Relaxed structures from a DFT study of a neutral Bi atom on Si's site in H-covered Si(001)-2×1

They can include metastable forms, forms that only their symmetry keeps from distorting, and reference structures, such as a clean host or a free molecule. Many lattices were held, and may come from another functional. Learned potentials proposed many of the starting structures, and made any amorphous part.

A slab (1 Bi, 48 H and 223 Si atoms, net moment 1 μB), relaxed in r2SCAN+rVV10 with the first 64 atoms held:
272
Lattice="15.3748 0 0 0 15.3748 0 0 0 32.5" pbc="T T F"
H 1.133 1.922 6
H 2.711 1.922 6
H 4.977 1.922 6
H 6.554 1.922 6
H 8.82 1.922 6
H 10.398 1.922 6
H 12.664 1.922 6
H 14.242 1.922 6
H 1.133 5.766 6
H 2.711 5.766 6
H 4.977 5.766 6
H 6.554 5.766 6
H 8.82 5.766 6
H 10.398 5.766 6
H 12.664 5.766 6
H 14.242 5.766 6
H 1.133 9.609 6
H 2.711 9.609 6
H 4.977 9.609 6
H 6.554 9.609 6
H 8.82 9.609 6
H 10.398 9.609 6
H 12.664 9.609 6
H 14.242 9.609 6
H 1.133 13.453 6
H 2.711 13.453 6
H 4.977 13.453 6
H 6.554 13.453 6
H 8.82 13.453 6
H 10.398 13.453 6
H 12.664 13.453 6
H 14.242 13.453 6
Si 0 1.922 6.968
Si 3.844 1.922 6.968
Si 7.687 1.922 6.968
Si 11.531 1.922 6.968
Si 0 5.766 6.968
Si 3.844 5.766 6.968
Si 7.687 5.766 6.968
Si 11.531 5.766 6.968
Si 0 9.609 6.968
Si 3.844 9.609 6.968
Si 7.687 9.609 6.968
Si 11.531 9.609 6.968
Si 0 13.453 6.968
Si 3.844 13.453 6.968
Si 7.687 13.453 6.968
Si 11.531 13.453 6.968
Si 0 0 8.327
Si 3.844 0 8.327
Si 7.687 0 8.327
Si 11.531 0 8.327
Si 0 3.844 8.327
Si 3.844 3.844 8.327
Si 7.687 3.844 8.327
Si 11.531 3.844 8.327
Si 0 7.687 8.327
Si 3.844 7.687 8.327
Si 7.687 7.687 8.327
Si 11.531 7.687 8.327
Si 0 11.531 8.327
Si 3.844 11.531 8.327
Si 7.687 11.531 8.327
Si 11.531 11.531 8.327
Si 5.766 -0.001 9.687
Si 1.921 3.843 9.68
Si 5.766 3.842 9.686
Si 9.609 3.842 9.68
Si 13.454 3.842 9.686
Si 1.921 7.689 9.679
Si 5.765 7.689 9.687
Si 9.609 7.689 9.68
Si 13.454 7.688 9.686
Si 1.92 11.536 9.677
Si 5.766 11.534 9.686
Si 9.609 11.533 9.68
Si 13.456 11.536 9.683
Si 1.92 15.371 9.677
Si 9.609 15.373 9.68
Si 13.455 15.37 9.683
Si 1.916 1.916 11.026
Si 5.766 1.919 11.044
Si 9.61 1.92 11.033
Si 13.461 1.915 11.038
Si 1.92 5.766 11.033
Si 5.763 5.766 11.044
Si 9.611 5.765 11.032
Si 13.456 5.766 11.045
Si 1.915 9.616 11.026
Si 5.764 9.613 11.044
Si 9.609 9.612 11.033
Si 13.461 9.616 11.038
Si 1.921 13.453 11.037
Si 5.765 13.454 11.049
Si 9.608 13.453 11.037
Si 13.453 13.452 11.049
Si 0.008 1.92 12.399
Si 3.827 1.907 12.382
Si 7.695 1.919 12.397
Si 11.536 1.906 12.381
Si 0.007 5.766 12.402
Si 3.835 5.766 12.395
Si 7.694 5.766 12.393
Si 11.526 5.766 12.395
Si 0.007 9.613 12.399
Si 3.826 9.625 12.383
Si 7.693 9.613 12.397
Si 11.535 9.625 12.381
Si 0.006 13.453 12.4
Si 3.835 13.453 12.401
Si 7.693 13.453 12.401
Si 11.524 13.453 12.4
Si 3.812 3.827 13.732
Si 11.543 3.827 13.73
Si 3.811 7.705 13.732
Si 11.542 7.705 13.731
Si 0.01 0 13.76
Si 3.83 -0.001 13.76
Si 7.696 0.001 13.762
Si 0.013 3.842 13.759
Si 7.699 3.843 13.752
Si 0.012 7.691 13.759
Si 7.697 7.688 13.752
Si 0.01 11.532 13.76
Si 3.828 11.534 13.76
Si 7.695 11.531 13.762
Si 11.521 11.532 13.759
Si 11.522 15.373 13.759
Si 1.92 -0.001 15.144
Si 5.762 -0.001 15.098
Si 13.453 -0.002 15.097
Si 1.922 3.843 15.144
Si 5.743 3.806 15.054
Si 9.635 3.804 15.096
Si 13.455 3.84 15.096
Si 1.921 7.691 15.144
Si 5.742 7.727 15.054
Si 9.633 7.725 15.097
Si 13.455 7.691 15.096
Si 1.919 11.534 15.144
Si 5.762 11.533 15.097
Si 9.608 11.532 15.141
Si 13.452 11.533 15.097
Si 9.61 15.372 15.14
Si 5.536 5.767 16.286
Si 9.839 5.763 16.342
Si 13.454 1.919 16.446
Si 13.476 5.766 16.442
Si 13.453 9.611 16.447
Si 13.45 13.454 16.449
Si 1.916 1.922 16.512
Si 5.755 1.917 16.451
Si 9.611 1.918 16.511
Si 1.9 5.767 16.512
Si 1.915 9.613 16.512
Si 5.756 9.614 16.45
Si 9.611 9.614 16.512
Si 1.918 13.454 16.514
Si 5.761 13.454 16.45
Si 9.608 13.452 16.511
Si 3.869 1.918 17.842
Si 7.65 1.87 17.832
Si 11.566 1.917 17.837
Si 15.338 1.921 17.842
Bi 7.653 5.767 17.839
Si 15.339 5.766 17.849
Si 3.869 9.617 17.842
Si 11.565 9.616 17.837
Si 15.337 9.612 17.842
Si 7.649 9.662 17.833
Si 3.873 13.455 17.84
Si 7.652 13.452 17.838
Si 11.562 13.454 17.838
Si 15.337 13.454 17.842
Si 3.826 5.769 17.857
Si 11.619 5.766 17.851
Si 3.887 -0.001 19.203
Si 15.322 0.001 19.202
Si 3.886 3.837 19.203
Si 11.581 3.836 19.198
Si 15.323 3.84 19.202
Si 3.885 7.699 19.205
Si 11.582 7.697 19.197
Si 15.321 7.692 19.203
Si 3.885 11.537 19.204
Si 11.576 11.535 19.2
Si 15.321 11.532 19.201
Si 7.634 11.553 19.211
Si 7.635 15.353 19.209
Si 11.577 15.373 19.199
Si 7.633 3.619 19.367
Si 7.632 7.914 19.369
Si 1.917 0.001 20.461
Si 9.61 0 20.462
Si 1.917 3.842 20.464
Si 9.643 3.82 20.503
Si 1.916 7.694 20.465
Si 9.643 7.712 20.503
Si 1.915 11.534 20.461
Si 9.61 11.531 20.463
Si 5.757 0 20.663
Si 13.447 0.001 20.656
Si 5.722 3.819 20.709
Si 13.449 3.84 20.659
Si 5.721 7.718 20.712
Si 13.448 7.692 20.659
Si 5.755 11.536 20.664
Si 13.446 11.532 20.656
Si 1.921 1.92 21.788
Si 9.627 1.9 21.815
Si 1.916 5.768 21.781
Si 9.602 5.765 21.787
Si 1.918 9.617 21.788
Si 9.629 9.631 21.817
Si 1.912 13.455 21.783
Si 9.606 13.453 21.784
Si 13.446 5.766 22.049
Si 5.744 1.899 22.093
Si 13.449 1.919 22.059
Si 5.758 5.768 22.07
Si 5.744 9.636 22.094
Si 13.448 9.615 22.059
Si 5.753 13.455 22.064
Si 13.442 13.454 22.051
Si 0.108 1.923 23.283
Si 3.711 1.911 23.314
Si 7.798 1.918 23.295
Si 11.431 1.908 23.316
Si 0.103 5.768 23.28
Si 3.718 5.768 23.291
Si 7.796 5.767 23.292
Si 11.415 5.764 23.285
Si 0.106 9.615 23.284
Si 3.709 9.625 23.313
Si 7.799 9.616 23.295
Si 11.433 9.622 23.319
Si 0.098 13.457 23.279
Si 3.715 13.454 23.292
Si 7.795 13.454 23.285
Si 11.412 13.453 23.286
Si 0.697 -0.001 24.505
Si 0.706 3.848 24.501
Si 3.109 3.846 24.512
Si 8.403 3.843 24.507
Si 10.809 3.843 24.508
Si 0.705 7.69 24.501
Si 3.109 7.69 24.511
Si 8.405 7.691 24.507
Si 10.811 7.685 24.508
Si 0.695 11.54 24.507
Si 3.096 11.545 24.524
Si 8.406 11.538 24.513
Si 10.812 11.543 24.525
Si 3.098 15.365 24.522
Si 8.405 15.37 24.513
Si 10.811 15.362 24.523
H 0.147 0 25.893
H 0.165 3.849 25.892
H 3.641 3.855 25.907
H 7.868 3.852 25.901
H 11.34 3.859 25.903
H 0.165 7.688 25.893
H 3.64 7.68 25.906
H 7.87 7.685 25.901
H 11.34 7.667 25.904
H 0.144 11.542 25.895
H 7.863 11.545 25.904
H 3.63 11.55 25.918
H 11.341 11.57 25.921
H 11.341 15.337 25.919
H 3.631 15.356 25.916
H 7.863 15.365 25.904

A slab (1 Bi, 48 H and 223 Si atoms, net moment 1 μB), relaxed in r2SCAN+rVV10 with the first 64 atoms held:
272
Lattice="15.3748 0 0 0 15.3748 0 0 0 32.5" pbc="T T F"
H 1.133 1.922 6
H 2.711 1.922 6
H 4.977 1.922 6
H 6.554 1.922 6
H 8.82 1.922 6
H 10.398 1.922 6
H 12.664 1.922 6
H 14.242 1.922 6
H 1.133 5.766 6
H 2.711 5.766 6
H 4.977 5.766 6
H 6.554 5.766 6
H 8.82 5.766 6
H 10.398 5.766 6
H 12.664 5.766 6
H 14.242 5.766 6
H 1.133 9.609 6
H 2.711 9.609 6
H 4.977 9.609 6
H 6.554 9.609 6
H 8.82 9.609 6
H 10.398 9.609 6
H 12.664 9.609 6
H 14.242 9.609 6
H 1.133 13.453 6
H 2.711 13.453 6
H 4.977 13.453 6
H 6.554 13.453 6
H 8.82 13.453 6
H 10.398 13.453 6
H 12.664 13.453 6
H 14.242 13.453 6
Si 0 1.922 6.968
Si 3.844 1.922 6.968
Si 7.687 1.922 6.968
Si 11.531 1.922 6.968
Si 0 5.766 6.968
Si 3.844 5.766 6.968
Si 7.687 5.766 6.968
Si 11.531 5.766 6.968
Si 0 9.609 6.968
Si 3.844 9.609 6.968
Si 7.687 9.609 6.968
Si 11.531 9.609 6.968
Si 0 13.453 6.968
Si 3.844 13.453 6.968
Si 7.687 13.453 6.968
Si 11.531 13.453 6.968
Si 0 0 8.327
Si 3.844 0 8.327
Si 7.687 0 8.327
Si 11.531 0 8.327
Si 0 3.844 8.327
Si 3.844 3.844 8.327
Si 7.687 3.844 8.327
Si 11.531 3.844 8.327
Si 0 7.687 8.327
Si 3.844 7.687 8.327
Si 7.687 7.687 8.327
Si 11.531 7.687 8.327
Si 0 11.531 8.327
Si 3.844 11.531 8.327
Si 7.687 11.531 8.327
Si 11.531 11.531 8.327
Si 1.922 0 9.682
Si 5.764 0.001 9.688
Si 9.611 -0.001 9.683
Si 13.453 0.001 9.688
Si 1.922 3.843 9.683
Si 5.758 3.826 9.676
Si 9.617 3.825 9.67
Si 13.453 3.843 9.689
Si 1.922 7.688 9.686
Si 5.766 7.689 9.686
Si 9.608 7.686 9.68
Si 13.452 7.687 9.691
Si 1.921 11.534 9.683
Si 5.758 11.55 9.675
Si 9.617 11.549 9.671
Si 13.453 11.531 9.689
Si 1.921 1.921 11.04
Si 9.613 1.917 11.045
Si 5.731 5.747 11.021
Si 9.646 5.745 11.007
Si 1.918 5.765 11.041
Si 1.917 9.612 11.04
Si 5.728 9.63 11.018
Si 9.643 9.628 11.009
Si 1.921 13.455 11.04
Si 9.613 13.457 11.045
Si 5.765 1.918 11.056
Si 13.455 1.921 11.051
Si 13.456 5.764 11.052
Si 13.455 9.61 11.052
Si 5.764 13.458 11.056
Si 13.455 13.454 11.051
Si 7.696 5.55 12.26
Si 7.69 9.827 12.259
Si 0.007 1.923 12.407
Si 3.836 1.919 12.406
Si 7.695 1.898 12.408
Si 11.53 1.918 12.408
Si 0.007 5.765 12.41
Si 3.828 5.759 12.412
Si 11.53 5.759 12.412
Si 0.005 9.611 12.41
Si 3.829 9.617 12.411
Si 11.531 9.615 12.413
Si 0.007 13.454 12.407
Si 3.834 13.457 12.406
Si 7.696 13.477 12.408
Si 11.528 13.456 12.407
Si 0.011 0.001 13.768
Si 3.833 0.001 13.77
Si 7.699 0 13.781
Si 11.525 0 13.771
Si 0.011 3.843 13.768
Si 3.828 3.837 13.77
Si 7.7 3.791 13.786
Si 11.528 3.838 13.771
Si 0.012 7.688 13.766
Si 3.778 7.689 13.759
Bi 7.706 7.689 13.792
Si 11.576 7.686 13.764
Si 0.011 11.534 13.767
Si 3.828 11.539 13.77
Si 11.528 11.537 13.77
Si 7.698 11.585 13.786
Si 5.762 0.002 15.112
Si 13.456 0 15.109
Si 5.758 3.838 15.109
Si 13.458 3.841 15.111
Si 13.479 7.688 15.119
Si 5.758 11.537 15.11
Si 13.458 11.534 15.11
Si 1.922 0.001 15.151
Si 1.919 3.843 15.154
Si 9.619 3.839 15.156
Si 1.899 7.688 15.161
Si 1.918 11.536 15.153
Si 9.619 11.536 15.155
Si 9.616 15.373 15.155
Si 5.537 7.691 15.278
Si 9.85 7.683 15.332
Si 1.921 1.921 16.522
Si 5.764 1.921 16.464
Si 9.615 1.919 16.527
Si 13.456 1.92 16.461
Si 5.743 5.727 16.505
Si 1.921 5.762 16.524
Si 13.458 5.761 16.463
Si 1.92 9.616 16.524
Si 13.457 9.615 16.463
Si 5.742 9.652 16.506
Si 1.92 13.456 16.521
Si 5.762 13.456 16.465
Si 9.614 13.454 16.525
Si 13.455 13.454 16.462
Si 9.639 5.722 16.575
Si 9.639 9.649 16.574
Si 7.656 1.923 17.849
Si 7.655 13.452 17.849
Si 3.874 1.922 17.853
Si 11.572 1.92 17.854
Si 15.342 1.922 17.852
Si 3.856 5.749 17.881
Si 11.593 5.747 17.884
Si 7.657 5.764 17.859
Si 15.344 5.762 17.855
Si 3.855 9.63 17.881
Si 7.655 9.611 17.859
Si 11.593 9.629 17.883
Si 15.342 9.615 17.855
Si 3.872 13.457 17.853
Si 11.57 13.455 17.854
Si 15.342 13.454 17.853
Si 3.89 0.002 19.213
Si 7.64 0 19.208
Si 11.583 0.001 19.213
Si 15.327 0.001 19.213
Si 3.881 3.829 19.232
Si 7.642 3.839 19.214
Si 11.597 3.827 19.234
Si 15.327 3.841 19.215
Si 3.889 7.689 19.215
Si 7.64 7.688 19.216
Si 11.585 7.688 19.217
Si 15.327 7.689 19.209
Si 3.878 11.549 19.232
Si 7.639 11.535 19.214
Si 11.594 11.549 19.234
Si 15.327 11.536 19.216
Si 1.92 0.003 20.473
Si 9.61 0 20.466
Si 1.914 3.838 20.484
Si 9.614 3.841 20.471
Si 1.92 7.69 20.472
Si 9.613 7.687 20.47
Si 1.913 11.542 20.485
Si 9.611 11.534 20.471
Si 5.766 0.001 20.664
Si 13.456 0 20.671
Si 5.766 3.84 20.669
Si 13.465 3.835 20.684
Si 5.763 7.689 20.668
Si 13.458 7.688 20.672
Si 5.764 11.536 20.669
Si 13.463 11.54 20.684
Si 1.915 1.918 21.802
Si 9.61 1.919 21.789
Si 1.919 5.767 21.791
Si 9.611 5.765 21.787
Si 1.92 9.612 21.792
Si 9.611 9.61 21.787
Si 1.916 13.463 21.802
Si 9.61 13.455 21.789
Si 5.766 1.92 22.064
Si 13.459 1.916 22.077
Si 5.765 5.765 22.061
Si 13.456 5.766 22.068
Si 5.765 9.612 22.061
Si 13.456 9.61 22.069
Si 5.765 13.457 22.064
Si 13.459 13.46 22.076
Si 0.114 1.918 23.31
Si 3.732 1.922 23.293
Si 7.801 1.92 23.289
Si 11.417 1.919 23.293
Si 0.114 5.768 23.297
Si 3.731 5.767 23.288
Si 7.8 5.765 23.285
Si 11.418 5.765 23.29
Si 0.114 9.611 23.297
Si 3.731 9.611 23.29
Si 7.8 9.611 23.285
Si 11.417 9.609 23.29
Si 0.114 13.462 23.309
Si 3.732 13.457 23.294
Si 7.8 13.456 23.289
Si 11.417 13.454 23.292
Si 0.726 0.003 24.532
Si 3.131 0.002 24.518
Si 8.404 0 24.51
Si 10.809 -0.001 24.512
Si 0.721 3.847 24.515
Si 3.126 3.846 24.508
Si 8.405 3.844 24.504
Si 10.809 3.843 24.507
Si 0.722 7.689 24.514
Si 3.127 7.688 24.508
Si 8.403 7.688 24.503
Si 10.808 7.687 24.507
Si 0.721 11.533 24.514
Si 3.126 11.533 24.509
Si 8.403 11.532 24.504
Si 10.808 11.531 24.507
H 0.196 0.003 25.928
H 3.677 0.003 25.907
H 7.866 0.001 25.902
H 3.664 3.848 25.901
H 7.867 3.846 25.897
H 11.344 3.844 25.9
H 0.19 3.853 25.91
H 0.189 7.689 25.908
H 3.667 7.687 25.899
H 7.865 7.688 25.896
H 11.343 7.687 25.9
H 0.19 11.528 25.909
H 3.665 11.53 25.901
H 7.866 11.532 25.897
H 11.343 11.529 25.901
H 11.346 15.373 25.905

A slab (1 Bi, 47 H and 223 Si atoms), relaxed in r2SCAN+rVV10 with the first 64 atoms held:
271
Lattice="15.3748 0 0 0 15.3748 0 0 0 32.5" pbc="T T F"
H 1.133 1.922 6
H 2.711 1.922 6
H 4.977 1.922 6
H 6.554 1.922 6
H 8.82 1.922 6
H 10.398 1.922 6
H 12.664 1.922 6
H 14.242 1.922 6
H 1.133 5.766 6
H 2.711 5.766 6
H 4.977 5.766 6
H 6.554 5.766 6
H 8.82 5.766 6
H 10.398 5.766 6
H 12.664 5.766 6
H 14.242 5.766 6
H 1.133 9.609 6
H 2.711 9.609 6
H 4.977 9.609 6
H 6.554 9.609 6
H 8.82 9.609 6
H 10.398 9.609 6
H 12.664 9.609 6
H 14.242 9.609 6
H 1.133 13.453 6
H 2.711 13.453 6
H 4.977 13.453 6
H 6.554 13.453 6
H 8.82 13.453 6
H 10.398 13.453 6
H 12.664 13.453 6
H 14.242 13.453 6
Si 0 1.922 6.968
Si 3.844 1.922 6.968
Si 7.687 1.922 6.968
Si 11.531 1.922 6.968
Si 0 5.766 6.968
Si 3.844 5.766 6.968
Si 7.687 5.766 6.968
Si 11.531 5.766 6.968
Si 0 9.609 6.968
Si 3.844 9.609 6.968
Si 7.687 9.609 6.968
Si 11.531 9.609 6.968
Si 0 13.453 6.968
Si 3.844 13.453 6.968
Si 7.687 13.453 6.968
Si 11.531 13.453 6.968
Si 0 0 8.327
Si 3.844 0 8.327
Si 7.687 0 8.327
Si 11.531 0 8.327
Si 0 3.844 8.327
Si 3.844 3.844 8.327
Si 7.687 3.844 8.327
Si 11.531 3.844 8.327
Si 0 7.687 8.327
Si 3.844 7.687 8.327
Si 7.687 7.687 8.327
Si 11.531 7.687 8.327
Si 0 11.531 8.327
Si 3.844 11.531 8.327
Si 7.687 11.531 8.327
Si 11.531 11.531 8.327
Si 1.922 0 9.679
Si 5.766 0 9.686
Si 9.609 0 9.679
Si 13.453 0 9.686
Si 1.922 3.844 9.679
Si 5.766 3.844 9.686
Si 9.609 3.844 9.679
Si 13.453 3.844 9.686
Si 1.922 7.687 9.679
Si 5.766 7.687 9.686
Si 9.609 7.688 9.679
Si 13.453 7.688 9.686
Si 1.922 11.531 9.679
Si 5.766 11.531 9.686
Si 9.609 11.531 9.679
Si 13.453 11.531 9.686
Si 1.922 1.922 11.033
Si 5.766 1.922 11.045
Si 9.609 1.922 11.033
Si 13.453 1.922 11.045
Si 1.923 5.766 11.033
Si 5.766 5.766 11.045
Si 9.61 5.766 11.033
Si 13.453 5.766 11.045
Si 1.923 9.609 11.033
Si 5.766 9.609 11.045
Si 9.61 9.609 11.033
Si 13.453 9.609 11.045
Si 1.922 13.453 11.033
Si 5.766 13.453 11.045
Si 9.61 13.453 11.033
Si 13.453 13.453 11.045
Si 0.007 1.922 12.396
Si 3.837 1.922 12.396
Si 7.695 1.922 12.396
Si 11.524 1.922 12.396
Si 0.007 5.766 12.396
Si 3.838 5.766 12.396
Si 7.695 5.766 12.396
Si 11.525 5.766 12.396
Si 0.007 9.609 12.395
Si 3.837 9.61 12.396
Si 7.695 9.609 12.396
Si 11.525 9.61 12.396
Si 0.007 13.453 12.396
Si 3.837 13.453 12.396
Si 7.695 13.453 12.396
Si 11.524 13.453 12.396
Si 0.011 0 13.753
Si 3.835 0.001 13.754
Si 7.699 0 13.754
Si 11.521 0 13.754
Si 0.011 3.844 13.754
Si 3.834 3.844 13.754
Si 7.699 3.844 13.754
Si 11.521 3.844 13.754
Si 0.012 7.688 13.753
Si 3.834 7.688 13.754
Si 7.699 7.687 13.754
Si 11.521 7.688 13.754
Si 0.011 11.531 13.753
Si 3.834 11.531 13.754
Si 7.699 11.531 13.754
Si 11.521 11.531 13.754
Si 1.923 0.001 15.132
Si 5.767 0 15.09
Si 9.61 0 15.134
Si 13.453 0 15.089
Si 1.922 3.845 15.133
Si 5.766 3.844 15.089
Si 9.61 3.844 15.134
Si 13.453 3.844 15.089
Si 1.923 7.688 15.133
Si 5.767 7.688 15.089
Si 9.61 7.688 15.134
Si 13.454 7.688 15.089
Si 1.922 11.531 15.134
Si 5.767 11.531 15.089
Si 9.61 11.531 15.134
Si 13.454 11.531 15.089
Si 5.768 1.923 16.438
Si 13.453 1.923 16.437
Si 5.766 5.766 16.438
Si 13.453 5.766 16.438
Si 5.767 9.609 16.438
Si 13.454 9.609 16.438
Si 5.768 13.452 16.438
Si 13.454 13.452 16.437
Si 1.923 1.923 16.499
Si 9.61 1.922 16.501
Si 1.923 5.767 16.5
Si 9.61 5.766 16.502
Si 1.923 9.61 16.501
Si 9.61 9.609 16.502
Si 1.923 13.454 16.498
Si 9.611 13.453 16.501
Si 3.878 1.923 17.824
Si 7.656 1.924 17.828
Si 11.565 1.923 17.826
Si 15.343 1.922 17.825
Si 3.878 5.767 17.827
Si 7.654 5.766 17.828
Si 11.565 5.766 17.828
Si 15.342 5.766 17.826
Si 3.878 9.61 17.827
Si 7.655 9.609 17.828
Si 11.566 9.609 17.828
Si 15.342 9.61 17.826
Si 3.878 13.454 17.824
Si 7.656 13.451 17.828
Si 11.566 13.451 17.826
Si 15.343 13.454 17.824
Si 3.89 0.001 19.18
Si 7.639 0 19.183
Si 11.582 0 19.181
Si 15.327 0 19.183
Si 3.892 3.843 19.182
Si 7.643 3.846 19.188
Si 11.578 3.844 19.186
Si 15.328 3.843 19.182
Si 3.893 7.688 19.186
Si 7.638 7.687 19.186
Si 11.578 7.687 19.187
Si 15.326 7.688 19.185
Si 3.891 11.533 19.182
Si 7.643 11.529 19.188
Si 11.578 11.53 19.186
Si 15.328 11.533 19.181
Si 1.922 0.001 20.44
Si 9.612 0 20.436
Si 1.923 3.844 20.44
Si 1.922 7.688 20.442
Si 9.608 7.687 20.445
Si 1.922 11.532 20.44
Si 9.612 3.852 20.452
Si 9.612 11.523 20.452
Si 5.762 0 20.634
Si 13.453 0 20.638
Si 5.765 3.842 20.636
Si 13.455 3.842 20.635
Si 5.766 7.688 20.643
Si 13.452 7.688 20.641
Si 5.764 11.533 20.636
Si 13.455 11.534 20.635
Si 1.922 1.923 21.76
Si 9.611 1.919 21.757
Si 1.922 5.766 21.761
Si 9.61 5.778 21.777
Si 1.921 9.611 21.76
Si 9.61 9.597 21.777
Si 1.922 13.454 21.76
Si 9.611 13.455 21.758
Si 5.763 1.919 22.031
Si 13.452 1.922 22.033
Si 5.762 5.761 22.035
Si 13.454 5.761 22.031
Si 5.761 9.614 22.035
Si 13.453 9.615 22.031
Si 5.763 13.456 22.031
Si 13.452 13.453 22.034
Si 0.112 1.922 23.26
Si 3.73 1.922 23.262
Si 7.799 1.904 23.253
Si 11.418 1.92 23.261
Si 7.796 5.73 23.253
Si 0.112 5.764 23.261
Si 3.729 5.765 23.263
Si 11.423 5.761 23.267
Si 0.111 9.611 23.261
Si 3.729 9.611 23.263
Si 7.795 9.645 23.253
Si 11.423 9.614 23.267
Si 0.112 13.453 23.26
Si 3.73 13.454 23.262
Si 7.799 13.471 23.253
Si 11.417 13.455 23.262
Si 0.717 0 24.479
Si 3.122 0.001 24.48
Si 8.407 0 24.479
Si 10.81 0 24.481
Si 0.718 3.843 24.48
Si 3.122 3.843 24.481
Si 8.398 3.817 24.465
Si 10.804 3.838 24.48
Si 0.716 7.688 24.479
Si 3.122 7.688 24.479
Si 10.936 7.687 24.514
Si 0.718 11.532 24.48
Si 3.122 11.533 24.481
Si 10.803 11.537 24.481
Si 8.397 11.558 24.466
Bi 8.237 7.687 25.045
H 11.623 7.687 25.842
H 0.18 0 25.871
H 3.658 0.001 25.873
H 7.864 0 25.87
H 11.348 0.001 25.874
H 0.181 3.843 25.873
H 3.659 3.843 25.874
H 7.856 3.831 25.857
H 11.335 3.835 25.875
H 0.18 7.688 25.872
H 3.658 7.688 25.873
H 0.18 11.533 25.873
H 3.658 11.533 25.874
H 7.855 11.544 25.858
H 11.334 11.539 25.876
